Relaxed crystal structures

BaLa2WO7 (P21/c), relaxed in r2SCAN+rVV10:
{"group": "P2_1/c", "cell": {"a": 8.839, "b": 5.813, "c": 12.846, "beta": 105.16}, "sites": [["Ba", "4e", 0.0199, 0.0143, 0.366], ["La", "4e", 0.3043, 0.5118, 0.4155], ["La", "4e", 0.4336, 0.0162, 0.6326], ["W", "4e", 0.2172, 0.0234, 0.1598], ["O", "4e", 0.0025, 0.0226, 0.1567], ["O", "4e", 0.1914, 0.2387, 0.0414], ["O", "4e", 0.2022, 0.7338, 0.5663], ["O", "4e", 0.2433, 0.1939, 0.748], ["O", "4e", 0.2653, 0.6515, 0.7909], ["O", "4e", 0.4429, 0.0412, 0.1759], ["O", "4e", 0.4947, 0.236, 0.4906]]}

BaMgTe2O7 (Ama2), relaxed in r2SCAN+rVV10:
{"group": "Ama2", "cell": {"a": 5.571, "b": 15.082, "c": 7.3}, "sites": [["Ba", "4b", 0.75, 0.2075, 0.232], ["Te", "4b", 0.25, 0.0785, -0.006], ["Te", "4b", 0.25, 0.0731, 0.4768], ["Mg", "4b", 0.75, 0.1193, 0.746], ["O", "4a", 0, 0, 0.1088], ["O", "8c", 0.4942, 0.1569, 0.923], ["O", "8c", 0.5059, 0.1443, 0.5442], ["O", "4b", 0.25, 0.1375, 0.2349], ["O", "4b", 0.25, 0.0139, 0.768]]}

BaTiO(TeO3)2 (Ama2), relaxed in r2SCAN+rVV10:
{"group": "Ama2", "cell": {"a": 5.771, "b": 14.428, "c": 7.763}, "sites": [["Ba", "4b", 0.75, 0.2038, 0.215], ["Ti", "4b", 0.25, 0.0665, -0.0098], ["Te", "4b", 0.25, 0.0713, 0.4103], ["Te", "4b", 0.75, 0.1363, 0.749], ["O", "4a", 0, 0, 0.0928], ["O", "8c", 0.4914, 0.1571, 0.9048], ["O", "8c", 0.4936, 0.1372, 0.5066], ["O", "4b", 0.25, 0.1458, 0.2076], ["O", "4b", 0.25, -0.0058, 0.7752]]}

BaZrO(TeO3)2 (Ama2), relaxed in r2SCAN+rVV10:
{"group": "Ama2", "cell": {"a": 5.948, "b": 14.674, "c": 7.765}, "sites": [["Ba", "4b", 0.75, 0.1981, 0.215], ["Zr", "4b", 0.25, 0.0683, -0.0198], ["Te", "4b", 0.25, 0.0715, 0.4115], ["Te", "4b", 0.75, 0.1456, 0.7354], ["O", "4a", 0, 0, 0.1058], ["O", "8c", 0.502, 0.1631, 0.8969], ["O", "8c", 0.489, 0.1353, 0.5091], ["O", "4b", 0.25, 0.1489, 0.2142], ["O", "4b", 0.25, -0.0173, 0.7642]]}

BaPbV2O7 (Cc), relaxed in r2SCAN+rVV10:
{"group": "Cc", "cell": {"a": 12.795, "b": 7.17, "c": 7.199, "beta": 90.05}, "sites": [["Pb", "4a", 0.152, 0.6297, 0.35], ["Ba", "4a", 0.8575, 0.6522, 0.133], ["V", "4a", 0.1059, 0.1687, 0.3561], ["V", "4a", 0.9003, 0.1705, 0.1096], ["O", "4a", 0.0012, 0.0495, 0.2368], ["O", "4a", 0.0648, 0.3147, 0.527], ["O", "4a", 0.952, 0.3298, 0.9613], ["O", "4a", 0.1925, 0.0163, 0.4351], ["O", "4a", 0.8192, 0.0229, 0.0012], ["O", "4a", 0.1662, 0.3136, 0.2004], ["O", "4a", 0.8307, 0.297, 0.2626]]}

BaGeO(TeO3)2 (Ama2), relaxed in r2SCAN+rVV10:
{"group": "Ama2", "cell": {"a": 5.65, "b": 14.359, "c": 7.73}, "sites": [["Ba", "4b", 0.25, 0.2043, 0], ["Ge", "4b", 0.25, 0.4331, 0.2816], ["Te", "4b", 0.25, 0.13, 0.5391], ["Te", "4b", 0.25, 0.43, 0.694], ["O", "4a", 0, 0, 0.8843], ["O", "4b", 0.25, 0.3559, 0.4881], ["O", "4b", 0.25, 0.499, 0.0618], ["O", "8c", 0.0035, 0.3621, 0.7898], ["O", "8c", 0.0166, 0.3472, 0.1948]]}

BaGeO(TeO3)2 (C2), relaxed in r2SCAN+rVV10:
{"group": "C2", "cell": {"a": 14.408, "b": 7.755, "c": 5.63, "beta": 90.82}, "sites": [["Ba", "4c", 0.2022, 0, 0.2566], ["Ge", "4c", 0.4329, 0.281, 0.2493], ["Te", "4c", 0.1286, 0.5385, 0.2514], ["Te", "4c", 0.4303, 0.6926, 0.2551], ["O", "2a", 0, 0.882, 0], ["O", "2b", 0, 0.8828, 0.5], ["O", "4c", 0.356, 0.4867, 0.2472], ["O", "4c", 0.4982, 0.0625, 0.2497], ["O", "4c", 0.3812, 0.7736, 0.9698], ["O", "4c", 0.3486, 0.7997, 0.4594], ["O", "4c", 0.3459, 0.1928, 1.0143], ["O", "4c", 0.3481, 0.1948, 0.4836]]}

BaPbV2O7 (Pc), relaxed in r2SCAN+rVV10:
{"group": "Pc", "cell": {"a": 7.168, "b": 7.179, "c": 14.368, "beta": 113.23}, "sites": [["Ba", "2a", 0, 0.0309, 0], ["Ba", "2a", 0.4108, 0.3612, 0.485], ["Pb", "2a", 0.4423, 0.1212, 0.7841], ["Pb", "2a", 0.8449, 0.476, 0.7774], ["V", "2a", 0.3362, 0.4153, 0.23], ["V", "2a", 0.5312, 0.1017, 0.064], ["V", "2a", 0.9269, 0.4988, 0.5453], ["V", "2a", 0.9475, 0.0235, 0.2509], ["O", "2a", 0.0453, 0.3401, 0.5036], ["O", "2a", 0.0867, 0.0726, 0.6927], ["O", "2a", 0.1026, 0.1353, 0.3528], ["O", "2a", 0.1138, 0.3369, 0.124], ["O", "2a", 0.2532, 0.456, 0.8033], ["O", "2a", 0.364, 0.2659, 0.0045], ["O", "2a", 0.4066, 0.0557, 0.6076], ["O", "2a", 0.4718, 0.2365, 0.297], ["O", "2a", 0.4888, 0.4381, 0.6962], ["O", "2a", 0.6034, 0.0133, 0.4814], ["O", "2a", 0.7593, 0.1833, 0.1688], ["O", "2a", 0.7659, 0.3823, 0.9452], ["O", "2a", 0.8003, 0.3985, 0.6106], ["O", "2a", 0.8324, 0.1445, 0.795]]}

BaSnV2O7 (Pc), relaxed in r2SCAN+rVV10:
{"group": "Pc", "cell": {"a": 7.214, "b": 7.189, "c": 14.61, "beta": 114.88}, "sites": [["Ba", "2a", 0, 0.0416, 0], ["Ba", "2a", 0.4139, 0.3707, 0.4896], ["Sn", "2a", 0.4458, 0.0923, 0.7741], ["Sn", "2a", 0.8523, 0.4612, 0.7722], ["V", "2a", 0.3636, 0.4083, 0.2338], ["V", "2a", 0.547, 0.0944, 0.0735], ["V", "2a", 0.9445, 0.4895, 0.5548], ["V", "2a", 0.9725, 0.0222, 0.2575], ["O", "2a", 0.0616, 0.3245, 0.5189], ["O", "2a", 0.1198, 0.0568, 0.6999], ["O", "2a", 0.1207, 0.1274, 0.363], ["O", "2a", 0.135, 0.3406, 0.1266], ["O", "2a", 0.2906, 0.4627, 0.8059], ["O", "2a", 0.3821, 0.2582, 0.0096], ["O", "2a", 0.4177, 0.0548, 0.6198], ["O", "2a", 0.4834, 0.2149, 0.2972], ["O", "2a", 0.524, 0.4556, 0.7007], ["O", "2a", 0.6199, 0.0308, 0.4982], ["O", "2a", 0.7789, 0.1798, 0.1768], ["O", "2a", 0.7832, 0.395, 0.9548], ["O", "2a", 0.817, 0.4009, 0.6226], ["O", "2a", 0.8617, 0.1576, 0.7935]]}

BaPbV2O7 (P21), relaxed in r2SCAN+rVV10:
{"group": "P2_1", "cell": {"a": 7.158, "b": 7.206, "c": 14.322, "beta": 113.76}, "sites": [["Ba", "2a", 0.5909, 0.031, 0.61], ["Ba", "2a", 1.0047, 0.6387, 0.595], ["Pb", "2a", 0.0439, 0.8837, 0.9021], ["Pb", "2a", 0.4403, 0.547, 0.8889], ["V", "2a", 0.9367, 0.4099, 0.839], ["V", "2a", 0.118, 0.1007, 0.6687], ["V", "2a", 0.5134, 0.506, 0.6512], ["V", "2a", 0.5284, 0.0429, 0.8596], ["O", "2a", 0.6158, 0.6546, 0.5933], ["O", "2a", 0.6803, 0.9517, 0.8076], ["O", "2a", 0.6672, 0.1574, 0.9663], ["O", "2a", 0.7074, 0.3466, 0.7282], ["O", "2a", 0.8624, 0.5258, 0.92], ["O", "2a", 0.9458, 0.2549, 0.5964], ["O", "2a", 0.9897, 0.9465, 0.7099], ["O", "2a", 0.0757, 0.2255, 0.8947], ["O", "2a", 0.0806, 0.5603, 0.802], ["O", "2a", 0.1975, 0.9789, 0.5906], ["O", "2a", 0.3423, 0.198, 0.7699], ["O", "2a", 0.3322, 0.3882, 0.5565], ["O", "2a", 0.4045, 0.6214, 0.7185], ["O", "2a", 0.402, 0.8712, 0.8916]]}

BaPbV2O7 (P21/c), relaxed in r2SCAN+rVV10:
{"group": "P2_1/c", "cell": {"a": 7.188, "b": 7.249, "c": 14.266, "beta": 113.46}, "sites": [["Pb", "4e", 0.4061, 0.2575, 0.131], ["Ba", "4e", 0.9775, 0.3894, 0.837], ["V", "4e", 0.894, 0.1556, 0.0781], ["V", "4e", 0.4884, 0.2436, 0.8933], ["O", "4e", 0.6771, 0.0759, 0.9664], ["O", "4e", 0.8053, 0.2826, 0.15], ["O", "4e", 0.0312, 0.9867, 0.151], ["O", "4e", 0.0499, 0.2987, 0.0462], ["O", "4e", 0.6075, 0.4135, 0.8567], ["O", "4e", 0.3162, 0.1471, 0.7879], ["O", "4e", 0.3663, 0.3303, 0.9626]]}

BaPbV2O7 (P21/c), relaxed in r2SCAN+rVV10:
{"group": "P2_1/c", "cell": {"a": 7.169, "b": 7.153, "c": 14.425, "beta": 114.65}, "sites": [["Ba", "4e", 0.4491, 0.2475, 0.1446], ["Pb", "4e", 0.9787, 0.3803, 0.8591], ["V", "4e", 0.9171, 0.1506, 0.0878], ["V", "4e", 0.4882, 0.2293, 0.8956], ["O", "4e", 0.6757, 0.0757, 0.9866], ["O", "4e", 0.8573, 0.2629, 0.1743], ["O", "4e", 0.0803, 0.9749, 0.1408], ["O", "4e", 0.0377, 0.3122, 0.0446], ["O", "4e", 0.6064, 0.3811, 0.848], ["O", "4e", 0.3385, 0.0983, 0.7971], ["O", "4e", 0.3486, 0.3437, 0.9474]]}
